Relaxed point defects in In2GaAlN4 (R3m)

Each is one defect in a periodic cell, named by the atoms that it adds and removes. Nearby atoms may have rearranged, and its site needn't be the most stable one. Unless it was free, the lattice is the bulk crystal's, which may come from another functional.

Ga in place of one N atom (Al9Ga10In18N35, charge +2), loosely relaxed in r2SCAN+rVV10:
72
Lattice="-9.9544 0 0 -4.9772 8.6208 0 -1.6591 -0.9579 -10.9958" pbc="T T T"
In -4.973 -0.94 -10.96
In -6.637 1.924 -10.988
In -11.614 4.826 -10.994
In -8.269 4.828 -10.969
In -5.002 4.823 -10.967
In -8.304 -0.947 -10.946
Ga -11.607 0.723 -9.656
N -10.081 1.769 -8.879
N -3.184 1.765 -8.901
N -6.635 1.88 -8.863
N -11.623 4.768 -8.863
N -8.254 4.786 -8.835
N -5.028 4.788 -8.83
N -13.312 7.644 -8.817
N -9.924 7.652 -8.831
In -6.638 -0.028 -7.972
In -8.308 2.827 -8.017
In -4.958 2.825 -8.017
In -13.285 5.711 -7.97
In -9.955 5.715 -7.993
In -11.618 2.945 -7.867
In -6.643 5.867 -7.925
In -9.983 -0.212 -7.794
In -3.288 -0.222 -7.808
N -8.31 2.853 -5.859
N -4.958 2.851 -5.857
N -6.637 0 -5.825
N -11.609 2.869 -5.771
N -13.272 5.737 -5.816
N -9.95 5.745 -5.845
N -6.636 5.698 -5.76
N -9.944 -0.011 -5.706
N -3.321 0.003 -5.72
Ga -8.281 0.961 -5.19
Ga -4.988 0.954 -5.196
Ga -1.653 0.957 -5.159
Ga -9.935 3.846 -5.212
Ga -6.632 3.804 -5.212
Ga -3.331 3.831 -5.19
Ga -11.603 6.703 -5.226
Ga -8.296 6.672 -5.184
Ga -4.985 6.656 -5.158
N -4.984 0.965 -3.26
N -6.637 3.819 -3.253
N -9.945 3.875 -3.276
N -11.596 6.725 -3.29
N -8.311 6.718 -3.258
N -8.293 0.978 -3.244
N -1.65 0.981 -3.224
N -3.32 3.839 -3.248
N -4.974 6.704 -3.227
Al -13.239 7.66 -2.758
Al -6.621 1.912 -2.719
Al -3.339 1.917 -2.728
Al -9.947 1.981 -2.75
Al -11.615 4.839 -2.744
Al -8.287 4.829 -2.734
Al -4.981 4.792 -2.692
Al -9.957 7.685 -2.692
Al -6.666 7.661 -2.746
N -6.595 1.89 -0.865
N -3.363 1.899 -0.876
N -9.949 2.075 -0.874
N -11.628 4.897 -0.886
N -8.279 4.895 -0.876
N -13.197 7.646 -0.914
N -6.701 7.657 -0.903
N -4.979 4.797 -0.835
N -9.958 7.702 -0.827
In -14.922 8.554 -0.315
In -8.16 2.99 -0.164
In -1.788 2.988 -0.178

Ga in place of one N atom (Al9Ga10In18N35, charge +4), loosely relaxed in r2SCAN+rVV10:
72
Lattice="-9.9544 0 0 -4.9772 8.6208 0 -1.6591 -0.9579 -10.9958" pbc="T T T"
In -13.25 1.947 -10.978
In -14.901 4.812 -10.976
In -6.65 7.662 -10.983
In -11.706 4.742 -10.844
In -5.02 -0.722 -10.709
In -8.124 4.631 -10.699
N -9.948 1.937 -8.9
N -6.633 1.917 -8.892
N -3.311 1.911 -8.868
N -4.972 4.794 -8.862
N -6.666 7.641 -8.885
N -13.239 7.651 -8.895
N -11.596 4.795 -8.787
N -8.287 4.78 -8.686
N -9.955 7.67 -8.695
In -9.945 -0.004 -8.063
In -11.608 2.858 -7.984
In -4.973 2.872 -8.006
In -13.276 5.752 -7.979
In -6.677 0.033 -7.933
In -3.28 0.028 -7.943
In -8.289 2.812 -7.931
In -9.965 5.74 -7.901
In -6.587 5.758 -7.939
N -9.94 0.003 -5.878
N -6.625 0.011 -5.8
N -3.289 0.008 -5.794
N -11.591 2.9 -5.834
N -8.277 2.874 -5.8
N -4.953 2.882 -5.845
N -13.232 5.747 -5.829
N -9.932 5.76 -5.757
N -6.608 5.762 -5.79
Ga -11.58 1.013 -5.293
Ga -14.862 6.701 -5.289
Ga -8.278 6.711 -5.295
Ga -8.285 0.961 -5.211
Ga -4.969 0.983 -5.234
Ga -9.934 3.826 -5.211
Ga -6.603 3.82 -5.233
Ga -3.303 3.835 -5.216
Ga -11.605 6.723 -5.209
N -8.284 0.967 -3.263
N -4.968 0.985 -3.275
N -1.62 0.989 -3.304
N -6.607 3.826 -3.272
N -3.3 3.843 -3.254
N -4.929 6.727 -3.297
N -9.932 3.826 -3.249
N -11.608 6.732 -3.246
N -8.221 6.744 -3.241
Al -6.483 7.753 -3.159
Al -8.263 4.648 -2.778
Al -10.063 7.764 -2.776
Al -9.924 1.922 -2.731
Al -6.624 1.925 -2.739
Al -3.307 1.931 -2.735
Al -11.597 4.805 -2.712
Al -4.961 4.799 -2.731
Al -13.254 7.697 -2.721
Ga -7.993 6.877 -1.323
N -9.964 1.899 -0.866
N -6.62 1.926 -0.879
N -3.279 1.921 -0.87
N -11.601 4.808 -0.859
N -4.96 4.833 -0.865
N -8.244 4.941 -0.87
N -9.783 7.626 -0.885
N -13.29 7.681 -0.863
In -6.629 0.014 -0.005
In -8.285 2.865 -0.011
In -4.96 2.887 -0.021

Ga in place of one N atom (Al9Ga10In18N35, charge -2), loosely relaxed in r2SCAN+rVV10:
72
Lattice="-9.9544 0 0 -4.9772 8.6208 0 -1.6591 -0.9579 -10.9958" pbc="T T T"
In -4.955 -0.948 -10.972
In -3.306 1.912 -10.951
In -11.624 4.802 -10.99
In -8.283 4.834 -10.959
In -9.984 1.904 -10.936
In -6.635 1.926 -10.947
In -4.997 4.836 -10.94
In -13.32 7.663 -10.934
Ga -6.574 7.549 -9.25
N -11.628 4.83 -8.861
N -9.922 7.696 -8.854
N -6.62 1.881 -8.823
N -3.321 1.936 -8.834
N -9.939 1.969 -8.821
N -8.32 4.694 -8.845
N -4.952 4.683 -8.82
N -13.265 7.692 -8.812
In -9.922 5.766 -8.059
In -6.608 -0.039 -7.974
In -8.272 2.83 -7.962
In -11.618 2.904 -8.012
In -13.316 5.764 -8.011
In -3.269 0.015 -7.904
In -9.953 0.055 -7.878
In -4.966 2.814 -7.937
In -6.643 5.62 -7.883
N -9.951 5.743 -5.889
N -6.62 0.006 -5.799
N -11.615 2.883 -5.83
N -8.284 2.868 -5.796
N -4.982 2.858 -5.769
N -13.268 5.738 -5.831
N -9.917 0.019 -5.722
N -3.348 0.012 -5.74
N -6.641 5.686 -5.722
Ga -9.954 3.856 -5.256
Ga -11.59 6.687 -5.262
Ga -8.263 0.963 -5.189
Ga -1.663 0.966 -5.219
Ga -3.316 3.833 -5.204
Ga -8.317 6.683 -5.241
Ga -4.974 6.688 -5.228
Ga -4.983 0.956 -5.15
Ga -6.636 3.802 -5.141
N -8.277 0.973 -3.253
N -1.666 0.976 -3.277
N -3.319 3.837 -3.251
N -9.956 3.882 -3.316
N -11.579 6.686 -3.321
N -8.343 6.682 -3.302
N -4.975 6.695 -3.284
N -4.987 0.966 -3.205
N -6.638 3.818 -3.2
Al -9.955 2.001 -2.811
Al -13.213 7.631 -2.813
Al -6.703 7.632 -2.822
Al -3.318 1.927 -2.68
Al -11.615 4.8 -2.696
Al -8.304 4.798 -2.681
Al -4.977 4.796 -2.677
Al -9.962 7.665 -2.686
Al -6.64 1.918 -2.642
N -9.962 2.07 -1.007
N -13.169 7.61 -1.01
N -6.756 7.613 -1.021
N -6.648 1.924 -0.799
N -3.316 1.934 -0.838
N -11.637 4.801 -0.847
N -8.291 4.795 -0.831
N -4.976 4.802 -0.831
N -9.972 7.688 -0.838
In -9.969 0.025 -0.58

Ga in place of one N atom (Al9Ga10In18N35, charge +3, atomic moments summing to 0.7 μB), relaxed in r2SCAN+rVV10:
72
Lattice="-9.9544 0 0 -4.9772 8.6208 0 -1.6591 -0.9579 -10.9958" pbc="T T T"
In -8.285 -0.949 -10.955
In -4.988 -0.944 -10.956
In -6.638 1.926 -10.992
In -11.613 4.821 -10.987
In -8.276 4.819 -10.97
In -4.996 4.815 -10.974
Ga -11.609 0.775 -9.656
N -10.079 1.788 -8.899
N -3.186 1.785 -8.915
N -6.638 1.886 -8.866
N -11.622 4.771 -8.859
N -8.27 4.793 -8.838
N -5.011 4.791 -8.84
N -13.306 7.644 -8.829
N -9.933 7.649 -8.829
In -6.642 -0.021 -7.969
In -8.303 2.839 -8.009
In -4.966 2.835 -8.015
In -13.278 5.718 -7.966
In -9.964 5.719 -7.977
In -11.618 2.96 -7.852
In -6.639 5.817 -7.946
In -9.939 -0.162 -7.812
In -3.331 -0.168 -7.825
N -8.31 2.854 -5.856
N -4.956 2.853 -5.862
N -6.641 -0.001 -5.823
N -11.608 2.865 -5.762
N -13.272 5.738 -5.816
N -9.951 5.736 -5.83
N -6.634 5.724 -5.792
N -9.953 -0.013 -5.728
N -3.308 -0.002 -5.741
Ga -8.282 0.964 -5.185
Ga -4.99 0.954 -5.203
Ga -1.649 0.96 -5.153
Ga -9.936 3.835 -5.193
Ga -6.629 3.807 -5.222
Ga -3.331 3.833 -5.187
Ga -11.605 6.701 -5.222
Ga -8.3 6.673 -5.189
Ga -4.977 6.662 -5.164
N -4.979 0.958 -3.271
N -6.636 3.825 -3.267
N -11.597 6.719 -3.286
N -8.309 6.713 -3.264
N -8.302 0.973 -3.233
N -1.644 0.974 -3.212
N -9.946 3.848 -3.246
N -3.32 3.836 -3.246
N -4.976 6.707 -3.23
Al -13.236 7.654 -2.76
Al -6.615 1.911 -2.734
Al -3.342 1.914 -2.732
Al -9.949 1.96 -2.716
Al -11.617 4.833 -2.744
Al -8.286 4.825 -2.737
Al -4.98 4.792 -2.697
Al -9.957 7.678 -2.697
Al -6.671 7.654 -2.748
N -6.588 1.883 -0.88
N -3.369 1.888 -0.879
N -11.62 4.894 -0.887
N -8.285 4.892 -0.881
N -13.188 7.646 -0.904
N -6.714 7.654 -0.893
N -9.952 2.034 -0.762
N -4.981 4.8 -0.838
N -9.954 7.689 -0.833
In -14.925 8.51 -0.339
In -8.121 3.002 -0.162
In -1.828 3.002 -0.17

Ga in place of one N atom (Al9Ga10In18N35, charge +1, atomic moments summing to 0.7 μB), loosely relaxed in r2SCAN+rVV10:
72
Lattice="-9.9544 0 0 -4.9772 8.6208 0 -1.6591 -0.9579 -10.9958" pbc="T T T"
In -8.298 -0.948 -10.953
In -4.969 -0.937 -10.961
In -6.639 1.927 -10.979
In -11.613 4.827 -10.993
In -8.27 4.825 -10.961
In -4.994 4.822 -10.973
Ga -11.638 0.669 -9.595
N -10.091 1.745 -8.86
N -3.202 1.793 -8.903
N -6.646 1.894 -8.857
N -11.602 4.763 -8.865
N -8.235 4.797 -8.827
N -5.01 4.774 -8.846
N -13.268 7.641 -8.836
N -9.944 7.658 -8.839
In -6.637 -0.016 -7.973
In -8.321 2.832 -8.014
In -4.96 2.831 -8.013
In -13.274 5.711 -7.991
In -9.944 5.728 -8
In -11.628 2.942 -7.87
In -6.605 5.896 -7.936
In -9.979 -0.284 -7.806
In -3.308 -0.22 -7.8
N -8.313 2.859 -5.854
N -6.639 0.008 -5.821
N -11.611 2.873 -5.769
N -4.969 2.857 -5.845
N -13.271 5.737 -5.824
N -9.951 5.748 -5.847
N -6.644 5.703 -5.757
N -9.943 0 -5.708
N -3.334 0.012 -5.702
Ga -8.286 0.965 -5.197
Ga -4.995 0.962 -5.189
Ga -1.655 0.957 -5.165
Ga -9.938 3.85 -5.216
Ga -6.639 3.814 -5.212
Ga -3.334 3.834 -5.196
Ga -11.605 6.705 -5.238
Ga -8.296 6.678 -5.187
Ga -4.987 6.661 -5.174
N -4.989 0.97 -3.25
N -6.639 3.822 -3.25
N -3.32 3.841 -3.252
N -9.944 3.875 -3.279
N -11.594 6.724 -3.3
N -8.309 6.714 -3.256
N -8.291 0.981 -3.249
N -1.653 0.98 -3.227
N -4.973 6.704 -3.237
Al -9.95 1.978 -2.754
Al -13.237 7.66 -2.77
Al -6.626 1.917 -2.71
Al -3.34 1.92 -2.724
Al -11.612 4.837 -2.747
Al -8.286 4.824 -2.723
Al -4.982 4.794 -2.693
Al -9.955 7.684 -2.697
Al -6.662 7.661 -2.745
N -6.605 1.901 -0.858
N -3.362 1.908 -0.875
N -9.957 2.064 -0.89
N -11.621 4.89 -0.895
N -8.277 4.877 -0.865
N -13.189 7.642 -0.933
N -6.691 7.656 -0.903
N -4.979 4.799 -0.839
N -9.951 7.698 -0.84
In -14.906 8.555 -0.309
In -1.776 2.984 -0.159
In -8.19 2.967 -0.129

Ga in place of one N atom (Al9Ga10In18N35, charge -1, atomic moments summing to 0.7 μB), loosely relaxed in r2SCAN+rVV10:
72
Lattice="-9.9544 0 0 -4.9772 8.6208 0 -1.6591 -0.9579 -10.9958" pbc="T T T"
In -4.964 -0.951 -10.98
In -6.633 1.926 -10.957
In -3.31 1.907 -10.953
In -14.944 4.828 -10.958
In -8.287 4.824 -10.98
In -9.978 1.897 -10.944
In -13.307 7.66 -10.946
Ga -6.598 7.628 -9.245
N -11.616 4.762 -8.865
N -9.99 7.672 -8.866
N -9.937 1.901 -8.807
N -6.626 1.923 -8.83
N -3.333 1.904 -8.823
N -4.965 4.742 -8.829
N -8.283 4.761 -8.847
N -13.2 7.662 -8.829
In -9.951 5.754 -8.054
In -6.61 0.011 -7.966
In -11.618 2.851 -7.992
In -8.285 2.863 -7.975
In -13.272 5.744 -8.011
In -9.867 -0.022 -7.86
In -3.362 -0.021 -7.896
In -4.965 2.851 -7.948
In -6.619 5.654 -7.842
N -9.954 5.747 -5.891
N -6.625 0.014 -5.801
N -11.615 2.88 -5.826
N -8.287 2.881 -5.811
N -4.984 2.871 -5.782
N -13.268 5.74 -5.835
N -9.919 0.022 -5.725
N -3.353 0.018 -5.743
N -6.643 5.708 -5.718
Ga -9.957 3.859 -5.251
Ga -11.593 6.693 -5.258
Ga -8.265 0.978 -5.186
Ga -1.666 0.967 -5.214
Ga -3.316 3.835 -5.201
Ga -8.33 6.693 -5.228
Ga -4.965 6.694 -5.212
Ga -4.987 0.968 -5.149
Ga -6.637 3.809 -5.143
N -8.278 0.977 -3.254
N -1.666 0.973 -3.274
N -3.319 3.837 -3.251
N -9.956 3.879 -3.312
N -11.58 6.686 -3.321
N -8.344 6.682 -3.296
N -4.973 6.698 -3.277
N -4.988 0.968 -3.207
N -6.639 3.822 -3.206
Al -9.956 2.001 -2.806
Al -13.208 7.633 -2.813
Al -6.706 7.632 -2.819
Al -3.319 1.927 -2.681
Al -11.616 4.799 -2.699
Al -8.305 4.794 -2.683
Al -4.975 4.796 -2.681
Al -9.963 7.664 -2.689
Al -6.64 1.921 -2.645
N -9.962 2.057 -0.994
N -13.162 7.609 -1.006
N -6.756 7.611 -1.012
N -6.644 1.921 -0.8
N -3.316 1.931 -0.836
N -11.634 4.791 -0.845
N -8.292 4.784 -0.827
N -4.974 4.802 -0.833
N -9.969 7.676 -0.841
In -9.964 0.01 -0.598
In -9.965 5.752 0

Al in place of one N atom (Al10Ga9In18N35, charge +2), loosely relaxed in r2SCAN+rVV10:
72
Lattice="-9.9544 0 0 -4.9772 8.6208 0 -1.6591 -0.9579 -10.9958" pbc="T T T"
In -10.002 1.937 -10.96
In -6.679 1.937 -10.973
In -3.321 1.87 -10.964
In -11.615 4.8 -10.968
In -8.324 4.831 -10.963
In -4.931 -0.924 -10.946
Al -14.864 6.668 -9.782
N -6.698 1.948 -8.853
N -5.05 5.009 -8.944
N -13.492 7.609 -8.948
N -10.017 1.893 -8.824
N -3.379 1.896 -8.828
N -11.649 4.798 -8.84
N -8.3 4.843 -8.827
N -9.993 7.709 -8.818
In -6.74 0.015 -8.011
In -11.675 2.879 -7.96
In -8.356 2.901 -7.972
In -5.041 2.952 -8.028
In -9.994 5.777 -7.967
In -10.246 0.028 -7.9
In -3.298 -0.035 -7.893
In -6.821 5.996 -7.887
In -13.213 5.716 -7.829
N -6.685 0 -5.85
N -5.007 2.907 -5.865
N -9.986 0.007 -5.77
N -11.639 2.883 -5.811
N -8.319 2.868 -5.826
N -9.967 5.757 -5.816
N -6.638 5.754 -5.767
N -3.387 0.034 -5.737
N -13.287 5.757 -5.745
Ga -8.322 0.952 -5.198
Ga -5.027 0.983 -5.21
Ga -1.716 0.971 -5.17
Ga -9.962 3.836 -5.217
Ga -6.667 3.839 -5.226
Ga -3.344 3.816 -5.185
Ga -11.606 6.724 -5.181
Ga -8.314 6.724 -5.184
Ga -4.993 6.724 -5.155
N -9.941 3.829 -3.279
N -6.664 3.841 -3.286
N -8.303 0.939 -3.234
N -5.018 0.977 -3.247
N -1.681 0.973 -3.231
N -3.336 3.839 -3.241
N -11.593 6.705 -3.235
N -8.282 6.702 -3.249
N -4.962 6.72 -3.205
Al -9.969 1.929 -2.738
Al -3.347 1.926 -2.689
Al -6.666 1.958 -2.746
Al -11.577 4.766 -2.747
Al -8.301 4.796 -2.694
Al -5.028 4.784 -2.748
Al -13.241 7.652 -2.668
Al -9.915 7.663 -2.738
Al -6.647 7.679 -2.71
N -9.963 1.953 -0.896
N -6.688 2.023 -0.894
N -11.518 4.716 -0.89
N -5.094 4.773 -0.897
N -9.834 7.636 -0.881
N -6.642 7.681 -0.863
N -3.362 1.942 -0.828
N -8.3 4.803 -0.829
N -13.123 7.578 -0.715
In -6.404 0.144 -0.222
In -3.323 5.48 -0.241
In -0.071 0.079 -0.048

Al in place of one N atom (Al10Ga9In18N35, charge +4), relaxed in r2SCAN+rVV10:
72
Lattice="-9.9544 0 0 -4.9772 8.6208 0 -1.6591 -0.9579 -10.9958" pbc="T T T"
In -8.298 -0.949 -10.988
In -9.957 1.916 -10.99
In -14.936 4.801 -10.987
In -11.618 4.8 -10.98
In -8.295 4.798 -10.97
In -13.276 2.119 -10.752
In -9.994 7.519 -10.808
In -6.593 7.525 -10.8
N -9.982 1.9 -8.885
N -6.612 1.895 -8.894
N -11.615 4.766 -8.867
N -8.297 4.798 -8.871
N -4.981 4.773 -8.872
N -13.277 7.653 -8.874
N -9.958 7.648 -8.76
N -6.637 7.648 -8.753
N -3.32 1.902 -8.725
In -9.927 0.002 -7.975
In -6.666 -0.001 -7.978
In -8.292 2.853 -8.041
In -13.272 5.735 -8.014
In -9.968 5.702 -7.96
In -6.629 5.701 -7.955
In -3.324 -0.023 -7.919
In -11.587 2.881 -7.94
In -5.011 2.883 -7.947
N -8.292 2.867 -5.865
N -9.952 -0.004 -5.81
N -6.635 -0.013 -5.832
N -3.315 -0.008 -5.772
N -11.607 2.865 -5.781
N -4.981 2.869 -5.807
N -13.254 5.736 -5.846
N -9.965 5.733 -5.816
N -6.635 5.744 -5.808
Ga -8.272 0.956 -5.254
Ga -1.653 0.962 -5.285
Ga -8.325 6.674 -5.264
Ga -4.937 6.679 -5.283
Ga -5 0.951 -5.237
Ga -9.934 3.83 -5.234
Ga -6.642 3.822 -5.22
Ga -3.327 3.839 -5.238
Ga -11.615 6.702 -5.213
N -8.251 0.963 -3.287
N -5.022 0.962 -3.273
N -6.642 3.835 -3.265
N -9.921 3.85 -3.266
N -3.346 3.855 -3.269
N -8.301 6.692 -3.271
N -4.968 6.693 -3.286
N -1.649 0.883 -3.246
N -11.613 6.707 -3.247
Al -6.634 7.522 -3.095
Al -9.721 2.028 -2.802
Al -3.553 2.033 -2.802
Al -6.64 1.931 -2.728
Al -11.614 4.795 -2.717
Al -8.275 4.797 -2.721
Al -5.002 4.798 -2.728
Al -13.264 7.673 -2.719
Al -9.966 7.672 -2.712
Al -1.658 1.011 -1.448
N -10.081 1.844 -0.89
N -3.189 1.843 -0.899
N -6.641 1.924 -0.87
N -11.616 4.802 -0.862
N -8.286 4.812 -0.856
N -4.991 4.81 -0.866
N -13.307 7.681 -0.86
N -9.928 7.677 -0.854
In -4.978 2.872 0

Al in place of one N atom (Al10Ga9In18N35, charge -2), loosely relaxed in r2SCAN+rVV10:
72
Lattice="-9.9544 0 0 -4.9772 8.6208 0 -1.6591 -0.9579 -10.9958" pbc="T T T"
In -11.622 4.838 -10.964
In -5.007 4.826 -10.961
In -4.96 -0.952 -10.939
In -6.635 1.902 -10.941
In -8.277 4.837 -10.94
In -6.657 7.447 -10.881
In -13.322 7.666 -10.929
Al -11.579 0.998 -9.7
N -3.163 1.876 -9.051
N -10.095 1.953 -9.098
N -6.634 1.847 -8.83
N -8.296 4.677 -8.82
N -4.98 4.689 -8.841
N -11.622 4.897 -8.835
N -13.39 7.734 -8.795
N -9.849 7.727 -8.808
In -6.636 5.849 -8.05
In -6.636 -0.08 -7.972
In -8.366 2.744 -8.029
In -4.903 2.757 -8.039
In -13.346 5.779 -7.985
In -9.891 5.776 -7.991
In -3.062 -0.232 -7.867
In -11.621 3.021 -7.902
In -10.189 -0.21 -7.811
N -4.955 2.821 -5.851
N -6.64 -0.006 -5.802
N -8.311 2.819 -5.839
N -11.605 2.863 -5.772
N -13.269 5.723 -5.808
N -9.949 5.724 -5.817
N -6.634 5.659 -5.764
N -9.923 -0.033 -5.65
N -3.315 -0.012 -5.712
Ga -8.293 0.935 -5.172
Ga -4.97 0.921 -5.223
Ga -1.64 0.94 -5.165
Ga -9.931 3.816 -5.206
Ga -6.628 3.783 -5.241
Ga -3.332 3.82 -5.215
Ga -4.994 6.64 -5.185
Ga -11.605 6.695 -5.239
Ga -8.272 6.665 -5.222
N -4.98 0.95 -3.276
N -6.64 3.8 -3.26
N -3.321 3.827 -3.258
N -11.609 6.728 -3.294
N -8.303 6.722 -3.28
N -8.296 0.977 -3.207
N -1.642 0.984 -3.201
N -9.945 3.839 -3.246
N -4.981 6.674 -3.233
Al -11.612 4.843 -2.765
Al -8.287 4.844 -2.762
Al -6.608 1.893 -2.733
Al -3.343 1.9 -2.741
Al -4.989 4.776 -2.69
Al -13.276 7.66 -2.727
Al -9.954 7.677 -2.697
Al -6.641 7.659 -2.725
Al -9.946 1.928 -2.622
N -6.563 1.874 -0.897
N -3.388 1.884 -0.907
N -11.626 4.931 -0.934
N -8.291 4.952 -0.931
N -13.265 7.662 -0.905
N -6.675 7.664 -0.911
N -4.992 4.769 -0.839
N -9.971 7.713 -0.841
N -9.944 2.039 -0.703
In -8.094 3.045 -0.246
In -1.845 3.027 -0.213

Al in place of one N atom (Al10Ga9In18N35, charge +3, atomic moments summing to 0.6 μB), relaxed in r2SCAN+rVV10:
72
Lattice="-9.9544 0 0 -4.9772 8.6208 0 -1.6591 -0.9579 -10.9958" pbc="T T T"
In -9.992 1.948 -10.962
In -6.677 1.937 -10.981
In -3.325 1.882 -10.977
In -11.619 4.803 -10.963
In -8.337 4.815 -10.951
In -4.95 -0.923 -10.946
Al -14.83 6.646 -9.746
N -6.693 1.943 -8.86
N -5.031 4.992 -8.944
N -13.479 7.604 -8.945
N -10.008 1.891 -8.829
N -3.359 1.912 -8.844
N -11.638 4.802 -8.836
N -8.297 4.842 -8.819
N -9.987 7.698 -8.819
In -6.728 0.015 -8.009
In -11.658 2.883 -7.958
In -8.347 2.895 -7.968
In -5.032 2.936 -8.029
In -9.986 5.773 -7.951
In -10.189 0.04 -7.887
In -3.322 -0.003 -7.924
In -6.787 5.936 -7.888
In -13.192 5.703 -7.807
N -6.685 -0.002 -5.852
N -5.005 2.907 -5.871
N -9.988 0.007 -5.773
N -3.364 0.021 -5.777
N -11.64 2.882 -5.81
N -8.32 2.868 -5.825
N -9.975 5.758 -5.804
N -6.642 5.764 -5.779
N -13.292 5.76 -5.733
Ga -8.318 0.956 -5.196
Ga -5.022 0.981 -5.224
Ga -1.709 0.976 -5.169
Ga -9.965 3.834 -5.212
Ga -6.668 3.836 -5.228
Ga -3.344 3.814 -5.179
Ga -11.613 6.728 -5.169
Ga -8.321 6.718 -5.185
Ga -4.995 6.728 -5.15
N -5.012 0.974 -3.264
N -9.948 3.83 -3.274
N -6.667 3.847 -3.292
N -8.291 6.706 -3.253
N -8.308 0.94 -3.231
N -1.682 0.97 -3.231
N -3.341 3.84 -3.238
N -11.609 6.714 -3.217
N -4.97 6.726 -3.199
Al -6.664 1.962 -2.757
Al -9.97 1.934 -2.739
Al -3.348 1.927 -2.694
Al -11.585 4.769 -2.746
Al -8.307 4.798 -2.696
Al -5.033 4.785 -2.749
Al -13.256 7.662 -2.673
Al -9.922 7.666 -2.739
Al -6.66 7.676 -2.712
N -9.956 1.956 -0.883
N -6.688 2.028 -0.905
N -11.525 4.732 -0.889
N -5.104 4.777 -0.897
N -9.851 7.637 -0.881
N -6.664 7.664 -0.853
N -3.36 1.938 -0.831
N -8.311 4.807 -0.831
N -13.167 7.605 -0.659
In -6.406 0.156 -0.225
In -3.335 5.472 -0.243
In -0.093 0.072 -0.109

Al in place of one N atom (Al10Ga9In18N35, charge +1, atomic moments summing to 0.6 μB), loosely relaxed in r2SCAN+rVV10:
72
Lattice="-9.9544 0 0 -4.9772 8.6208 0 -1.6591 -0.9579 -10.9958" pbc="T T T"
In -4.94 -0.934 -10.956
In -1.799 -0.863 -10.985
In -6.674 1.937 -10.964
In -3.323 1.876 -10.961
In -11.609 4.791 -10.968
In -8.314 4.83 -10.952
In -10.002 1.908 -10.944
Al -14.89 6.697 -9.758
N -5.026 4.996 -8.979
N -13.445 7.598 -8.985
N -10.011 1.847 -8.797
N -3.394 1.915 -8.827
N -6.698 1.957 -8.844
N -11.619 4.771 -8.839
N -8.269 4.852 -8.811
N -10.027 7.705 -8.834
In -3.289 -0.054 -7.965
In -6.747 0.016 -8.018
In -11.67 2.854 -7.96
In -8.361 2.903 -7.971
In -5.044 2.969 -8.028
In -9.977 5.784 -7.974
In -10.222 -0.037 -7.862
In -13.198 5.713 -7.862
In -6.78 6.035 -7.87
N -5.011 2.914 -5.861
N -6.686 0.011 -5.848
N -3.385 0.039 -5.767
N -11.64 2.888 -5.808
N -8.32 2.874 -5.82
N -13.287 5.76 -5.764
N -9.975 5.761 -5.819
N -9.979 0.026 -5.728
N -6.646 5.751 -5.743
Ga -8.318 0.962 -5.186
Ga -5.02 0.987 -5.221
Ga -1.72 0.973 -5.174
Ga -9.964 3.842 -5.219
Ga -6.671 3.845 -5.218
Ga -3.345 3.824 -5.193
Ga -11.615 6.731 -5.19
Ga -8.32 6.731 -5.197
Ga -4.992 6.727 -5.159
N -5.015 0.977 -3.253
N -9.944 3.833 -3.281
N -6.662 3.839 -3.277
N -8.292 6.698 -3.262
N -8.3 0.948 -3.224
N -1.688 0.975 -3.233
N -3.337 3.84 -3.247
N -11.606 6.71 -3.24
N -4.962 6.718 -3.207
Al -9.971 1.93 -2.734
Al -3.348 1.927 -2.69
Al -6.663 1.958 -2.736
Al -11.581 4.771 -2.749
Al -8.301 4.794 -2.688
Al -5.026 4.786 -2.742
Al -9.92 7.66 -2.748
Al -6.654 7.674 -2.722
Al -13.256 7.664 -2.649
N -9.968 1.955 -0.902
N -6.678 2.015 -0.888
N -11.52 4.721 -0.899
N -5.082 4.772 -0.894
N -9.838 7.622 -0.901
N -6.662 7.663 -0.89
N -3.362 1.94 -0.832
N -8.291 4.784 -0.819
N -13.155 7.603 -0.704
In -6.402 0.125 -0.215
In -3.315 5.501 -0.227

Al in place of one N atom (Al10Ga9In18N35, charge -1, atomic moments summing to 0.6 μB), loosely relaxed in r2SCAN+rVV10:
72
Lattice="-9.9544 0 0 -4.9772 8.6208 0 -1.6591 -0.9579 -10.9958" pbc="T T T"
In -6.635 1.906 -10.952
In -11.614 4.835 -10.967
In -5.002 4.833 -10.974
In -4.946 -0.949 -10.936
In -8.264 4.837 -10.947
In -6.628 7.465 -10.919
In -13.306 7.659 -10.939
Al -11.63 0.988 -9.716
N -3.178 1.894 -9.051
N -10.108 1.85 -9.017
N -4.959 4.684 -8.859
N -6.646 1.855 -8.839
N -8.265 4.715 -8.817
N -11.595 4.868 -8.837
N -13.355 7.709 -8.81
N -9.848 7.719 -8.799
In -6.636 -0.067 -7.973
In -8.362 2.764 -8.026
In -4.919 2.764 -8.037
In -13.322 5.76 -7.993
In -9.89 5.772 -7.98
In -6.586 5.838 -8.022
In -11.631 3.007 -7.887
In -10.181 -0.282 -7.845
In -3.109 -0.176 -7.849
N -4.966 2.826 -5.853
N -6.649 -0.004 -5.811
N -8.321 2.826 -5.848
N -11.609 2.863 -5.771
N -13.271 5.723 -5.816
N -9.951 5.727 -5.816
N -6.649 5.666 -5.768
N -9.94 -0.022 -5.692
N -3.331 -0.01 -5.702
Ga -8.307 0.939 -5.185
Ga -4.987 0.927 -5.211
Ga -1.646 0.94 -5.161
Ga -9.935 3.82 -5.199
Ga -6.642 3.787 -5.236
Ga -3.339 3.821 -5.212
Ga -4.998 6.647 -5.195
Ga -11.609 6.699 -5.24
Ga -8.281 6.669 -5.204
N -4.987 0.953 -3.269
N -6.641 3.803 -3.26
N -3.32 3.828 -3.258
N -11.604 6.733 -3.3
N -8.3 6.719 -3.263
N -8.302 0.98 -3.219
N -1.643 0.983 -3.201
N -9.943 3.843 -3.244
N -4.979 6.682 -3.245
Al -11.611 4.85 -2.771
Al -6.616 1.897 -2.73
Al -3.347 1.9 -2.74
Al -8.284 4.837 -2.746
Al -4.988 4.78 -2.698
Al -13.27 7.663 -2.742
Al -9.952 7.679 -2.692
Al -6.638 7.661 -2.721
Al -9.948 1.936 -2.628
N -6.571 1.874 -0.889
N -3.388 1.881 -0.903
N -11.618 4.944 -0.94
N -8.28 4.928 -0.903
N -13.246 7.663 -0.922
N -6.66 7.666 -0.899
N -4.984 4.772 -0.844
N -9.952 7.71 -0.832
N -9.954 2.049 -0.701
In -8.099 3.024 -0.206
In -1.859 3.045 -0.231
